Relaxed crystal structures

NiGeSi2P4 (I-42m), relaxed in r2SCAN:
{"group": "I-42m", "cell": {"a": 5.217, "c": 10.462}, "sites": [["Ni", "2a", 0, 0, 0], ["Ge", "2b", 0, 0, 0.5], ["Si", "4d", 0, 0.5, 0.25], ["P", "8i", 0.2346, 0.2346, 0.1209]]}

NiSi2P3 (Cmc21), relaxed in r2SCAN:
{"group": "Cmc2_1", "cell": {"a": 3.485, "b": 19.245, "c": 6.132}, "sites": [["Ni", "4a", 0, 0.888, 0], ["Si", "4a", 0, 0.2188, 0.0071], ["Si", "4a", 0, 0.5517, -0.0064], ["P", "4a", 0, 0.1096, 0.1433], ["P", "4a", 0, 0.4426, 0.125], ["P", "4a", 0, 0.7824, 0.1303]]}

NiSi3P3 (Imm2), relaxed in r2SCAN:
{"group": "Imm2", "cell": {"a": 3.571, "b": 25.981, "c": 5.305}, "sites": [["Si", "2a", 0, 0, 0], ["Ni", "4d", 0, 0.1442, 0.0427], ["Si", "4d", 0, 0.2862, 0.0309], ["Si", "4d", 0, 0.4259, 0.0281], ["Si", "2b", 0.5, 0, 0.2722], ["P", "4d", 0.5, 0.1441, 0.2785], ["P", "4d", 0.5, 0.2874, 0.2972], ["P", "4d", 0.5, 0.4235, 0.2942]]}

NiSi2P3 (Cm), relaxed in r2SCAN:
{"group": "Cm", "cell": {"a": 19.267, "b": 3.494, "c": 10.128, "beta": 115.26}, "sites": [["Ni", "2a", 0, 0, 0], ["Ni", "2a", 0.8493, 0, 0.3281], ["Ni", "2a", 0.701, 0, 0.6589], ["Si", "2a", 0.6689, 0, -0.0039], ["Si", "2a", 0.3346, 0, 0.9917], ["Si", "2a", 0.5171, 0, 0.3272], ["Si", "2a", 0.1862, 0, 0.3269], ["Si", "2a", 0.3644, 0, 0.6591], ["Si", "2a", 0.0323, 0, 0.6653], ["P", "2a", 0.7985, 0, 0.0899], ["P", "2a", 0.4638, 0, 0.0814], ["P", "2a", 0.1248, 0, 0.0787], ["P", "2a", 0.6473, 0, 0.4191], ["P", "2a", 0.3145, 0, 0.4119], ["P", "2a", 0.9748, 0, 0.4148], ["P", "2a", 0.9446, 0, 0.7597], ["P", "2a", 0.274, 0, 0.7442], ["P", "2a", 0.6143, 0, 0.7448]]}
